Relaxed structures from a DFT study of Al at the coincidence interface of Mo(110) with Si-terminated 3C-SiC(111)

They can include metastable forms and reference structures, such as a clean host or a free molecule. Learned potentials proposed many of the starting structures, and made any amorphous part.

A slab (AlC40Mo69Si40, net moment 2 μB), relaxed in r2SCAN with the first 32 atoms held:
150
Lattice="-2.7286 7.7175 0 -10.9142 0 0 0 0 34.14" pbc="T T F"
Si -5.492 0.038 13.994
Si -0.035 0.038 13.994
Si -10.912 3.148 14.042
Si -5.455 3.148 14.042
Si -8.202 4.701 14.045
Si -2.745 4.701 14.045
Si -10.917 6.227 13.978
Si -5.46 6.227 13.978
Si -8.182 1.572 14.055
Si -2.725 1.572 14.055
C -7.278 0.025 14.513
C -1.821 0.025 14.513
C -10.006 4.699 14.537
C -4.549 4.699 14.537
C -12.711 6.24 14.628
C -7.254 6.24 14.628
C -7.26 3.145 14.731
C -1.803 3.145 14.731
C -10.028 1.592 14.758
C -4.571 1.592 14.758
Mo -12.339 5.031 16.548
Mo -6.882 5.031 16.548
Mo -11.343 2.441 16.65
Mo -8.581 2.448 16.601
Mo -5.886 2.441 16.65
Mo -3.124 2.448 16.601
Mo -13.046 7.61 16.584
Mo -10.358 7.602 16.65
Mo -7.589 7.61 16.584
Mo -4.901 7.602 16.65
Mo -9.587 5.02 16.657
Mo -4.13 5.02 16.657
Si -5.511 0.049 6.502
Si -0.054 0.049 6.502
Si -8.242 1.587 6.505
Si -2.785 1.587 6.505
Si -10.969 3.136 6.501
Si -5.512 3.136 6.501
Si -8.239 4.677 6.5
Si -2.781 4.677 6.5
Si -10.966 6.224 6.502
Si -5.509 6.224 6.502
C -7.318 0.047 7.099
C -1.861 0.047 7.099
C -10.051 1.594 7.099
C -4.594 1.594 7.099
C -7.324 3.131 7.096
C -1.867 3.131 7.096
C -10.049 4.68 7.095
C -4.592 4.68 7.095
C -12.775 6.221 7.094
C -7.318 6.221 7.094
Si -7.311 0.047 8.998
Si -1.854 0.047 8.998
Si -10.044 1.594 9.001
Si -4.587 1.594 9.001
Si -7.317 3.132 8.998
Si -1.86 3.132 8.998
Si -10.041 4.679 8.997
Si -4.584 4.679 8.997
Si -12.766 6.221 8.996
Si -7.309 6.221 8.996
C -9.122 0.054 9.605
C -3.665 0.054 9.605
C -6.401 1.59 9.619
C -0.944 1.59 9.619
C -9.128 3.138 9.62
C -3.671 3.137 9.62
C -11.852 4.671 9.606
C -6.395 4.671 9.606
C -9.117 6.221 9.611
C -3.66 6.221 9.612
Si -9.112 0.05 11.498
Si -3.654 0.05 11.498
Si -6.395 1.593 11.516
Si -0.937 1.593 11.516
Si -9.121 3.14 11.52
Si -3.664 3.14 11.52
Si -11.844 4.675 11.501
Si -6.387 4.675 11.5
Si -9.115 6.217 11.507
Si -3.658 6.217 11.507
C -10.913 0.053 12.111
C -5.456 0.053 12.111
C -8.213 1.605 12.144
C -2.756 1.604 12.143
C -10.937 3.124 12.139
C -5.48 3.124 12.139
C -8.185 4.675 12.132
C -2.728 4.674 12.132
C -10.934 6.219 12.082
C -5.477 6.219 12.082
Mo -9.496 1.159 18.834
Mo -6.765 1.174 18.798
Mo -4.043 1.158 18.836
Mo -1.303 1.176 18.791
Mo -10.44 3.722 18.788
Mo -7.706 3.749 18.817
Mo -4.988 3.721 18.782
Mo -2.25 3.745 18.825
Mo -11.346 6.295 18.824
Mo -8.592 6.311 18.836
Mo -5.891 6.3 18.826
Mo -3.131 6.313 18.84
Mo -11.336 2.45 21.033
Mo -8.608 2.449 21.037
Mo -5.874 2.449 21.04
Mo -3.142 2.447 21.022
Mo -12.224 5.012 21.043
Mo -6.786 5.015 21.032
Mo -4.058 5.024 21.048
Mo -13.152 7.589 21.02
Mo -7.702 7.596 21.042
Mo -9.519 5.035 21.065
Mo -10.419 7.579 21.061
Mo -4.973 7.589 21.058
Mo -9.508 1.181 23.236
Mo -3.143 6.286 23.22
Mo -6.781 1.142 23.273
Mo -4.074 1.148 23.274
Mo -1.315 1.157 23.265
Mo -7.692 3.737 23.273
Mo -4.966 3.725 23.251
Mo -2.233 3.733 23.267
Mo -10.416 3.756 23.275
Mo -11.356 6.326 23.322
Mo -8.603 6.291 23.29
Mo -5.888 6.305 23.254
Mo -8.63 2.415 25.465
Mo -5.885 2.443 25.494
Mo -3.154 2.439 25.515
Mo -11.319 2.477 25.473
Mo -9.51 5.025 25.541
Mo -6.799 5.011 25.504
Mo -4.039 5.045 25.472
Al -13.147 7.578 25.451
Mo -10.395 7.581 25.519
Mo -7.695 7.585 25.545
Mo -4.978 7.576 25.457
Mo -12.242 4.988 25.552
Mo -1.227 1.081 27.527
Mo -4 1.184 27.57
Mo -9.55 1.275 27.598
Mo -6.796 1.298 27.573
Mo -10.357 3.597 27.588
Mo -7.583 3.676 27.632
Mo -2.296 3.688 27.585
Mo -5.012 3.778 27.634
Mo -5.749 6.257 27.646
Mo -3.276 6.275 27.622

A slab (C40Mo70Si40, net moment 2 μB), relaxed in r2SCAN with the first 32 atoms held:
150
Lattice="-2.7286 7.7175 0 -10.9142 0 0 0 0 34.14" pbc="T T F"
Si -5.492 0.038 13.994
Si -0.035 0.038 13.994
Si -10.912 3.148 14.042
Si -5.455 3.148 14.042
Si -8.202 4.701 14.045
Si -2.745 4.701 14.045
Si -10.917 6.227 13.978
Si -5.46 6.227 13.978
Si -8.182 1.572 14.055
Si -2.725 1.572 14.055
C -7.278 0.025 14.513
C -1.821 0.025 14.513
C -10.006 4.699 14.537
C -4.549 4.699 14.537
C -12.711 6.24 14.628
C -7.254 6.24 14.628
C -7.26 3.145 14.731
C -1.803 3.145 14.731
C -10.028 1.592 14.758
C -4.571 1.592 14.758
Mo -12.339 5.031 16.548
Mo -6.882 5.031 16.548
Mo -11.343 2.441 16.65
Mo -8.581 2.448 16.601
Mo -5.886 2.441 16.65
Mo -3.124 2.448 16.601
Mo -13.046 7.61 16.584
Mo -10.358 7.602 16.65
Mo -7.589 7.61 16.584
Mo -4.901 7.602 16.65
Mo -9.587 5.02 16.657
Mo -4.13 5.02 16.657
Si -5.511 0.049 6.502
Si -0.054 0.049 6.502
Si -8.242 1.588 6.505
Si -2.785 1.588 6.505
Si -10.969 3.137 6.501
Si -5.512 3.137 6.501
Si -8.239 4.678 6.5
Si -2.781 4.678 6.5
Si -10.966 6.225 6.502
Si -5.509 6.225 6.502
C -7.318 0.048 7.099
C -1.861 0.048 7.099
C -10.051 1.594 7.099
C -4.594 1.594 7.099
C -7.324 3.132 7.096
C -1.866 3.132 7.096
C -10.049 4.681 7.095
C -4.592 4.681 7.095
C -12.776 6.222 7.094
C -7.318 6.222 7.094
Si -7.311 0.048 8.998
Si -1.854 0.048 8.999
Si -10.044 1.595 9.001
Si -4.587 1.595 9.001
Si -7.317 3.133 8.998
Si -1.86 3.133 8.998
Si -10.041 4.68 8.997
Si -4.584 4.679 8.997
Si -12.766 6.222 8.996
Si -7.309 6.222 8.996
C -9.122 0.054 9.605
C -3.665 0.054 9.605
C -6.401 1.591 9.62
C -0.944 1.591 9.62
C -9.128 3.138 9.62
C -3.671 3.138 9.62
C -11.852 4.672 9.606
C -6.395 4.672 9.606
C -9.117 6.221 9.611
C -3.66 6.221 9.612
Si -9.112 0.05 11.498
Si -3.654 0.05 11.498
Si -6.394 1.594 11.516
Si -0.937 1.593 11.516
Si -9.121 3.14 11.52
Si -3.664 3.14 11.52
Si -11.844 4.675 11.501
Si -6.387 4.675 11.5
Si -9.115 6.217 11.507
Si -3.658 6.217 11.507
C -10.913 0.053 12.111
C -5.456 0.053 12.111
C -8.213 1.605 12.144
C -2.756 1.605 12.143
C -10.937 3.124 12.139
C -5.48 3.124 12.139
C -8.185 4.675 12.132
C -2.728 4.675 12.132
C -10.934 6.22 12.082
C -5.477 6.219 12.082
Mo -9.495 1.161 18.832
Mo -6.759 1.179 18.795
Mo -4.039 1.16 18.834
Mo -1.301 1.177 18.792
Mo -10.44 3.725 18.786
Mo -7.705 3.746 18.821
Mo -4.985 3.727 18.783
Mo -2.247 3.746 18.822
Mo -11.344 6.3 18.824
Mo -8.59 6.313 18.837
Mo -5.891 6.3 18.827
Mo -3.13 6.313 18.839
Mo -11.331 2.452 21.037
Mo -8.601 2.451 21.036
Mo -5.869 2.452 21.038
Mo -3.144 2.451 21.014
Mo -12.226 5.017 21.045
Mo -6.779 5.023 21.029
Mo -13.146 7.594 21.026
Mo -7.699 7.601 21.042
Mo -9.509 5.036 21.053
Mo -4.05 5.029 21.052
Mo -10.42 7.586 21.06
Mo -4.965 7.593 21.059
Mo -9.51 1.166 23.275
Mo -6.781 1.15 23.275
Mo -4.061 1.157 23.276
Mo -1.323 1.168 23.25
Mo -7.689 3.737 23.273
Mo -4.959 3.734 23.254
Mo -2.224 3.747 23.274
Mo -10.415 3.753 23.279
Mo -11.327 6.32 23.285
Mo -8.599 6.3 23.287
Mo -5.878 6.313 23.254
Mo -3.134 6.307 23.256
Mo -5.885 2.446 25.494
Mo -11.31 2.459 25.494
Mo -8.597 2.451 25.471
Mo -3.14 2.451 25.511
Mo -12.24 5.036 25.541
Mo -9.518 5.03 25.523
Mo -6.791 5.03 25.504
Mo -4.059 5.028 25.478
Mo -13.134 7.591 25.504
Mo -10.407 7.592 25.524
Mo -7.685 7.585 25.541
Mo -4.952 7.593 25.479
Mo -1.287 1.122 27.63
Mo -9.595 1.228 27.611
Mo -3.994 1.186 27.568
Mo -6.811 1.298 27.57
Mo -10.386 3.605 27.568
Mo -7.597 3.674 27.612
Mo -2.286 3.718 27.568
Mo -4.995 3.78 27.629
Mo -5.758 6.289 27.633
Mo -3.251 6.332 27.633

A slab (C40Mo70Si40, net moment 9.8 μB), relaxed in r2SCAN with the first 32 atoms held:
150
Lattice="-2.7286 7.7175 0 -10.9142 0 0 0 0 34.14" pbc="T T F"
Si -5.492 0.038 13.994
Si -0.035 0.038 13.994
Si -10.911 3.148 14.042
Si -5.454 3.148 14.042
Si -8.202 4.7 14.045
Si -2.745 4.7 14.045
Si -10.917 6.226 13.978
Si -5.46 6.226 13.978
Si -8.182 1.572 14.055
Si -2.725 1.572 14.055
C -7.278 0.025 14.513
C -1.821 0.025 14.513
C -10.005 4.698 14.537
C -4.548 4.698 14.537
C -12.711 6.239 14.628
C -7.254 6.239 14.628
C -7.26 3.145 14.731
C -1.803 3.145 14.731
C -10.028 1.592 14.758
C -4.57 1.592 14.758
Mo -12.339 5.031 16.548
Mo -6.882 5.031 16.548
Mo -8.581 2.447 16.601
Mo -3.124 2.447 16.601
Mo -13.046 7.61 16.584
Mo -10.358 7.602 16.65
Mo -7.589 7.61 16.584
Mo -4.901 7.602 16.65
Mo -11.343 2.441 16.65
Mo -5.886 2.441 16.65
Mo -9.587 5.02 16.657
Mo -4.13 5.02 16.657
Si -5.509 0.048 6.497
Si -0.052 0.048 6.498
Si -8.241 1.59 6.499
Si -2.784 1.59 6.499
Si -10.969 3.135 6.498
Si -5.512 3.135 6.498
Si -8.238 4.677 6.497
Si -2.781 4.677 6.497
Si -10.965 6.221 6.496
Si -5.508 6.221 6.496
C -7.32 0.047 7.096
C -1.863 0.047 7.096
C -10.052 1.593 7.099
C -4.595 1.593 7.099
C -7.323 3.133 7.097
C -1.866 3.133 7.097
C -10.049 4.678 7.096
C -4.592 4.678 7.096
C -12.776 6.221 7.094
C -7.319 6.221 7.094
Si -7.312 0.047 8.997
Si -1.855 0.047 8.997
Si -10.045 1.594 9.001
Si -4.588 1.594 9.001
Si -7.317 3.133 8.999
Si -1.86 3.133 8.999
Si -10.041 4.678 8.998
Si -4.584 4.678 8.998
Si -12.767 6.221 8.997
Si -7.309 6.221 8.996
C -9.122 0.053 9.605
C -3.665 0.053 9.604
C -6.401 1.59 9.618
C -0.944 1.59 9.618
C -9.128 3.137 9.619
C -3.671 3.137 9.619
C -11.852 4.672 9.605
C -6.395 4.672 9.605
C -9.118 6.221 9.61
C -3.661 6.221 9.61
Si -3.654 0.05 11.498
Si -9.111 0.05 11.498
Si -6.394 1.593 11.516
Si -0.937 1.593 11.516
Si -9.121 3.14 11.52
Si -3.664 3.139 11.52
Si -11.844 4.675 11.5
Si -6.387 4.675 11.5
Si -9.115 6.217 11.506
Si -3.658 6.217 11.507
C -10.913 0.052 12.11
C -5.456 0.052 12.11
C -8.213 1.605 12.143
C -2.756 1.604 12.143
C -10.936 3.124 12.138
C -5.479 3.124 12.138
C -8.185 4.675 12.13
C -2.728 4.674 12.13
C -10.934 6.219 12.081
C -5.477 6.219 12.081
Mo -9.496 1.16 18.832
Mo -6.761 1.179 18.795
Mo -4.041 1.159 18.834
Mo -1.302 1.177 18.792
Mo -10.441 3.725 18.786
Mo -7.706 3.746 18.821
Mo -4.986 3.726 18.783
Mo -2.248 3.745 18.822
Mo -11.346 6.299 18.824
Mo -8.592 6.313 18.837
Mo -5.892 6.299 18.827
Mo -3.131 6.312 18.839
Mo -11.334 2.451 21.037
Mo -8.604 2.45 21.035
Mo -5.872 2.45 21.037
Mo -3.147 2.45 21.014
Mo -12.229 5.015 21.045
Mo -6.782 5.022 21.029
Mo -13.149 7.593 21.026
Mo -7.702 7.6 21.042
Mo -9.512 5.035 21.052
Mo -4.053 5.028 21.051
Mo -10.423 7.585 21.06
Mo -4.967 7.592 21.059
Mo -1.327 1.166 23.25
Mo -6.786 1.149 23.275
Mo -9.514 1.165 23.275
Mo -4.065 1.155 23.276
Mo -7.693 3.736 23.273
Mo -4.963 3.732 23.254
Mo -2.228 3.745 23.274
Mo -10.419 3.751 23.279
Mo -11.331 6.318 23.285
Mo -8.604 6.298 23.287
Mo -5.882 6.312 23.254
Mo -3.138 6.306 23.256
Mo -8.602 2.45 25.471
Mo -5.891 2.445 25.494
Mo -3.146 2.45 25.511
Mo -11.316 2.457 25.494
Mo -12.246 5.034 25.541
Mo -9.524 5.028 25.523
Mo -6.797 5.028 25.504
Mo -4.064 5.026 25.478
Mo -13.139 7.589 25.504
Mo -10.412 7.59 25.524
Mo -7.691 7.583 25.54
Mo -4.957 7.591 25.479
Mo -1.293 1.12 27.63
Mo -9.601 1.226 27.611
Mo -4.001 1.184 27.568
Mo -6.818 1.296 27.571
Mo -10.392 3.603 27.567
Mo -7.603 3.672 27.613
Mo -2.292 3.716 27.568
Mo -5.002 3.778 27.63
Mo -5.765 6.288 27.633
Mo -3.257 6.33 27.633

A slab (AlC40Mo69Si40, net moment 9.8 μB), relaxed in r2SCAN with the first 32 atoms held:
150
Lattice="-2.7286 7.7175 0 -10.9142 0 0 0 0 34.14" pbc="T T F"
Si -5.492 0.038 13.994
Si -0.035 0.038 13.994
Si -10.912 3.148 14.042
Si -5.455 3.148 14.042
Si -8.202 4.701 14.045
Si -2.745 4.701 14.045
Si -10.917 6.227 13.978
Si -5.46 6.227 13.978
Si -8.182 1.572 14.055
Si -2.725 1.572 14.055
C -7.278 0.025 14.513
C -1.821 0.025 14.513
C -10.006 4.699 14.537
C -4.549 4.699 14.537
C -12.711 6.24 14.628
C -7.254 6.24 14.628
C -7.26 3.145 14.731
C -1.803 3.145 14.731
C -10.028 1.592 14.758
C -4.571 1.592 14.758
Mo -12.339 5.031 16.548
Mo -6.882 5.031 16.548
Mo -11.343 2.441 16.65
Mo -8.581 2.448 16.601
Mo -5.886 2.441 16.65
Mo -3.124 2.448 16.601
Mo -13.046 7.61 16.584
Mo -10.358 7.602 16.65
Mo -7.589 7.61 16.584
Mo -4.901 7.602 16.65
Mo -9.587 5.02 16.657
Mo -4.13 5.02 16.657
Si -5.509 0.049 6.498
Si -0.052 0.049 6.498
Si -8.241 1.59 6.499
Si -2.784 1.59 6.499
Si -10.969 3.135 6.498
Si -5.512 3.135 6.498
Si -8.239 4.678 6.498
Si -2.781 4.678 6.498
Si -10.966 6.221 6.497
Si -5.509 6.221 6.496
C -7.32 0.047 7.096
C -1.863 0.047 7.096
C -10.052 1.593 7.099
C -4.595 1.593 7.099
C -7.324 3.133 7.098
C -1.866 3.133 7.098
C -10.049 4.678 7.096
C -4.592 4.678 7.096
C -12.776 6.222 7.095
C -7.319 6.222 7.094
Si -7.312 0.047 8.998
Si -1.855 0.047 8.998
Si -10.045 1.594 9.001
Si -4.588 1.594 9.001
Si -7.317 3.133 8.999
Si -1.86 3.133 8.999
Si -10.041 4.678 8.998
Si -4.584 4.678 8.998
Si -12.767 6.221 8.997
Si -7.31 6.221 8.997
C -9.122 0.054 9.605
C -3.665 0.054 9.605
C -6.402 1.59 9.618
C -0.945 1.59 9.618
C -9.128 3.137 9.62
C -3.671 3.137 9.62
C -11.853 4.672 9.606
C -6.395 4.672 9.606
C -9.118 6.221 9.61
C -3.661 6.221 9.61
Si -9.112 0.05 11.498
Si -3.655 0.05 11.498
Si -6.395 1.593 11.515
Si -0.938 1.593 11.516
Si -9.121 3.14 11.52
Si -3.664 3.14 11.52
Si -11.844 4.675 11.501
Si -6.387 4.675 11.501
Si -9.115 6.217 11.507
Si -3.658 6.217 11.507
C -10.914 0.052 12.11
C -5.456 0.053 12.11
C -8.213 1.604 12.143
C -2.756 1.604 12.143
C -10.937 3.124 12.138
C -5.48 3.124 12.138
C -8.185 4.675 12.131
C -2.728 4.674 12.13
C -10.934 6.219 12.081
C -5.477 6.219 12.081
Mo -9.495 1.162 18.837
Mo -6.761 1.179 18.796
Mo -4.041 1.159 18.835
Mo -1.3 1.179 18.792
Mo -10.438 3.727 18.784
Mo -7.705 3.746 18.819
Mo -4.986 3.728 18.784
Mo -2.248 3.746 18.821
Mo -11.347 6.297 18.824
Mo -8.591 6.314 18.835
Mo -5.89 6.3 18.829
Mo -3.132 6.316 18.835
Mo -11.337 2.454 21.043
Mo -8.603 2.451 21.033
Mo -5.872 2.452 21.038
Mo -3.145 2.451 21.019
Mo -12.226 5.022 21.037
Mo -9.511 5.033 21.048
Mo -6.784 5.026 21.031
Mo -13.148 7.594 21.026
Mo -7.7 7.604 21.047
Mo -4.047 5.025 21.055
Mo -10.415 7.587 21.061
Mo -4.964 7.591 21.06
Mo -1.324 1.164 23.248
Mo -4.962 3.738 23.247
Mo -9.509 1.166 23.27
Mo -6.788 1.154 23.275
Mo -4.064 1.154 23.266
Mo -7.687 3.737 23.282
Mo -2.224 3.742 23.281
Mo -10.415 3.752 23.276
Mo -11.328 6.315 23.284
Mo -8.602 6.304 23.288
Mo -5.874 6.313 23.253
Mo -3.142 6.31 23.267
Mo -5.853 2.428 25.512
Mo -11.309 2.451 25.488
Mo -8.601 2.458 25.474
Mo -3.127 2.481 25.463
Mo -12.235 5.033 25.543
Mo -9.528 5.031 25.528
Mo -6.79 5.027 25.497
Mo -4.059 5.033 25.469
Mo -13.126 7.59 25.501
Mo -10.413 7.592 25.527
Mo -7.704 7.561 25.494
Mo -4.989 7.612 25.511
Mo -1.261 1.104 27.618
Mo -9.576 1.246 27.602
Mo -6.817 1.336 27.57
Mo -10.392 3.598 27.575
Mo -7.63 3.683 27.59
Mo -2.344 3.655 27.571
Mo -4.988 3.781 27.622
Mo -5.691 6.269 27.638
Mo -3.245 6.328 27.634
Al -4.002 1.187 27.711

A slab (AlC40Mo69Si40, net moment 9.8 μB), relaxed in r2SCAN with the first 32 atoms held:
150
Lattice="-2.7286 7.7175 0 -10.9142 0 0 0 0 34.14" pbc="T T F"
Si -5.492 0.038 13.994
Si -0.035 0.038 13.994
Si -10.912 3.148 14.042
Si -5.455 3.148 14.042
Si -8.202 4.701 14.045
Si -2.745 4.701 14.045
Si -10.917 6.227 13.978
Si -5.46 6.227 13.978
Si -8.182 1.572 14.055
Si -2.725 1.572 14.055
C -7.278 0.025 14.513
C -1.821 0.025 14.513
C -10.006 4.699 14.537
C -4.549 4.699 14.537
C -12.711 6.24 14.628
C -7.254 6.24 14.628
C -7.26 3.145 14.731
C -1.803 3.145 14.731
C -10.028 1.592 14.758
C -4.571 1.592 14.758
Mo -12.339 5.031 16.548
Mo -6.882 5.031 16.548
Mo -11.343 2.441 16.65
Mo -8.581 2.448 16.601
Mo -5.886 2.441 16.65
Mo -3.124 2.448 16.601
Mo -13.046 7.61 16.584
Mo -10.358 7.602 16.65
Mo -7.589 7.61 16.584
Mo -4.901 7.602 16.65
Mo -9.587 5.02 16.657
Mo -4.13 5.02 16.657
Si -5.509 0.048 6.497
Si -0.052 0.048 6.498
Si -8.241 1.59 6.498
Si -2.784 1.59 6.498
Si -10.969 3.135 6.498
Si -5.512 3.135 6.498
Si -8.238 4.677 6.498
Si -2.781 4.677 6.498
Si -10.966 6.221 6.496
Si -5.508 6.221 6.496
C -7.32 0.047 7.096
C -1.863 0.047 7.096
C -10.052 1.593 7.099
C -4.595 1.593 7.099
C -7.323 3.133 7.098
C -1.866 3.133 7.098
C -10.049 4.678 7.096
C -4.592 4.678 7.096
C -12.776 6.222 7.095
C -7.319 6.222 7.095
Si -7.312 0.047 8.998
Si -1.855 0.047 8.998
Si -10.045 1.594 9.001
Si -4.588 1.594 9.001
Si -7.317 3.133 9
Si -1.86 3.133 9
Si -10.041 4.678 8.998
Si -4.584 4.678 8.998
Si -12.767 6.221 8.997
Si -7.31 6.221 8.997
C -9.122 0.053 9.605
C -3.665 0.053 9.605
C -6.402 1.59 9.618
C -0.945 1.59 9.618
C -9.128 3.137 9.62
C -3.671 3.137 9.62
C -11.853 4.672 9.606
C -6.396 4.672 9.606
C -9.118 6.221 9.61
C -3.661 6.221 9.61
Si -3.655 0.05 11.498
Si -9.112 0.05 11.498
Si -6.395 1.593 11.516
Si -0.938 1.593 11.516
Si -9.121 3.14 11.52
Si -3.664 3.14 11.52
Si -11.844 4.675 11.501
Si -6.387 4.675 11.501
Si -9.115 6.217 11.507
Si -3.658 6.217 11.507
C -10.914 0.053 12.11
C -5.456 0.052 12.11
C -8.213 1.604 12.143
C -2.756 1.604 12.143
C -10.937 3.124 12.138
C -5.48 3.124 12.138
C -8.185 4.675 12.131
C -2.728 4.674 12.131
C -10.934 6.219 12.081
C -5.477 6.219 12.081
Mo -9.5 1.158 18.834
Mo -6.764 1.176 18.794
Mo -4.043 1.159 18.834
Mo -1.305 1.175 18.794
Mo -10.443 3.722 18.785
Mo -7.708 3.745 18.823
Mo -4.99 3.724 18.782
Mo -2.25 3.743 18.821
Mo -11.35 6.295 18.82
Mo -8.593 6.31 18.84
Mo -5.897 6.3 18.822
Mo -3.136 6.308 18.839
Mo -11.34 2.448 21.038
Mo -8.607 2.447 21.035
Mo -3.154 2.45 21.019
Mo -5.875 2.451 21.044
Mo -12.234 5.011 21.042
Mo -6.781 5.015 21.035
Mo -4.053 5.035 21.044
Mo -13.148 7.596 21.029
Mo -7.706 7.598 21.041
Mo -9.52 5.032 21.054
Mo -10.425 7.586 21.064
Mo -4.972 7.589 21.06
Mo -6.8 1.139 23.268
Mo -4.07 1.149 23.28
Mo -9.525 1.162 23.269
Mo -1.329 1.165 23.251
Mo -10.419 3.741 23.286
Mo -7.701 3.737 23.269
Mo -4.969 3.728 23.263
Mo -2.235 3.744 23.273
Mo -11.345 6.317 23.28
Mo -8.601 6.3 23.275
Mo -5.891 6.313 23.263
Mo -3.144 6.298 23.262
Mo -5.87 2.488 25.443
Mo -8.565 2.439 25.51
Mo -3.132 2.439 25.517
Mo -11.329 2.458 25.496
Mo -12.26 5.028 25.545
Mo -9.529 5.026 25.499
Mo -4.072 5.027 25.488
Mo -6.823 5.051 25.503
Mo -13.144 7.594 25.516
Mo -10.431 7.557 25.474
Mo -4.959 7.582 25.482
Mo -7.741 7.615 25.577
Mo -7.7 3.808 27.547
Mo -1.304 1.137 27.644
Al -6.761 1.241 27.642
Mo -3.947 1.165 27.566
Mo -9.589 1.252 27.586
Mo -10.401 3.614 27.563
Mo -5.058 3.703 27.602
Mo -2.291 3.707 27.577
Mo -5.768 6.272 27.64
Mo -3.273 6.307 27.629

A slab (AlC40Mo69Si40, net moment 9.8 μB), relaxed in r2SCAN with the first 32 atoms held:
150
Lattice="-2.7286 7.7175 0 -10.9142 0 0 0 0 34.14" pbc="T T F"
Si -5.492 0.038 13.994
Si -0.035 0.038 13.994
Si -10.912 3.148 14.042
Si -5.455 3.148 14.042
Si -8.202 4.701 14.045
Si -2.745 4.701 14.045
Si -10.917 6.227 13.978
Si -5.46 6.227 13.978
Si -8.182 1.572 14.055
Si -2.725 1.572 14.055
C -7.278 0.025 14.513
C -1.821 0.025 14.513
C -10.006 4.699 14.537
C -4.549 4.699 14.537
C -12.711 6.24 14.628
C -7.254 6.24 14.628
C -7.26 3.145 14.731
C -1.803 3.145 14.731
C -10.028 1.592 14.758
C -4.571 1.592 14.758
Mo -12.339 5.031 16.548
Mo -6.882 5.031 16.548
Mo -11.343 2.441 16.65
Mo -8.581 2.448 16.601
Mo -5.886 2.441 16.65
Mo -3.124 2.448 16.601
Mo -13.046 7.61 16.584
Mo -10.358 7.602 16.65
Mo -7.589 7.61 16.584
Mo -4.901 7.602 16.65
Mo -9.587 5.02 16.657
Mo -4.13 5.02 16.657
Si -5.509 0.048 6.498
Si -0.052 0.048 6.498
Si -8.241 1.59 6.499
Si -2.784 1.59 6.499
Si -10.969 3.135 6.498
Si -5.512 3.135 6.498
Si -8.239 4.677 6.498
Si -2.781 4.677 6.498
Si -10.966 6.221 6.496
Si -5.509 6.221 6.496
C -7.32 0.047 7.096
C -1.863 0.047 7.096
C -10.052 1.593 7.099
C -4.595 1.593 7.099
C -7.324 3.133 7.097
C -1.866 3.133 7.097
C -10.049 4.678 7.096
C -4.592 4.678 7.096
C -12.776 6.221 7.094
C -7.319 6.221 7.094
Si -7.312 0.047 8.997
Si -1.855 0.047 8.997
Si -10.045 1.594 9.001
Si -4.588 1.594 9.001
Si -7.317 3.133 8.999
Si -1.86 3.133 8.999
Si -10.041 4.678 8.998
Si -4.584 4.678 8.998
Si -12.767 6.221 8.997
Si -7.31 6.221 8.997
C -9.122 0.053 9.605
C -3.665 0.053 9.605
C -6.402 1.59 9.618
C -0.944 1.59 9.618
C -9.128 3.137 9.62
C -3.671 3.137 9.62
C -11.853 4.672 9.606
C -6.396 4.672 9.605
C -9.118 6.221 9.61
C -3.661 6.221 9.61
Si -9.112 0.05 11.498
Si -3.654 0.05 11.498
Si -6.395 1.593 11.515
Si -0.938 1.593 11.516
Si -9.121 3.14 11.52
Si -3.664 3.14 11.52
Si -11.844 4.675 11.501
Si -6.387 4.675 11.5
Si -9.115 6.217 11.507
Si -3.658 6.217 11.507
C -10.914 0.052 12.11
C -5.456 0.053 12.11
C -8.213 1.604 12.143
C -2.756 1.604 12.143
C -10.937 3.124 12.138
C -5.48 3.124 12.138
C -8.185 4.675 12.131
C -2.728 4.674 12.131
C -10.934 6.219 12.081
C -5.477 6.219 12.081
Mo -9.496 1.16 18.834
Mo -6.761 1.178 18.795
Mo -4.04 1.158 18.835
Mo -1.305 1.176 18.795
Mo -10.441 3.723 18.784
Mo -7.707 3.748 18.822
Mo -4.984 3.724 18.787
Mo -2.247 3.749 18.819
Mo -11.344 6.3 18.824
Mo -8.59 6.313 18.837
Mo -5.891 6.298 18.825
Mo -3.13 6.313 18.837
Mo -8.599 2.447 21.043
Mo -3.145 2.444 21.018
Mo -11.335 2.451 21.037
Mo -5.875 2.451 21.031
Mo -12.231 5.011 21.046
Mo -6.78 5.019 21.029
Mo -13.149 7.592 21.023
Mo -7.7 7.6 21.036
Mo -9.512 5.033 21.054
Mo -4.058 5.029 21.061
Mo -10.424 7.583 21.059
Mo -4.961 7.587 21.056
Mo -1.323 1.17 23.25
Mo -4.949 3.733 23.24
Mo -6.763 1.136 23.29
Mo -9.521 1.17 23.269
Mo -4.057 1.165 23.251
Mo -7.685 3.726 23.269
Mo -10.414 3.753 23.281
Mo -2.223 3.75 23.274
Mo -11.337 6.322 23.282
Mo -8.603 6.286 23.271
Mo -5.898 6.322 23.278
Mo -3.136 6.31 23.258
Mo -8.609 2.436 25.477
Mo -5.865 2.428 25.483
Mo -3.155 2.44 25.5
Mo -11.309 2.47 25.501
Mo -6.763 4.949 25.483
Mo -12.244 5.033 25.534
Mo -9.496 5.047 25.526
Mo -4.051 5.03 25.48
Mo -13.153 7.594 25.51
Mo -10.467 7.586 25.488
Mo -4.971 7.594 25.483
Al -7.737 7.506 25.601
Mo -6.761 1.245 27.511
Mo -9.609 1.236 27.615
Mo -1.319 1.165 27.639
Mo -3.946 1.283 27.623
Mo -10.381 3.602 27.57
Mo -7.575 3.619 27.608
Mo -2.283 3.732 27.576
Mo -5.793 6.303 27.565
Mo -3.276 6.333 27.628
Mo -4.965 3.767 27.652
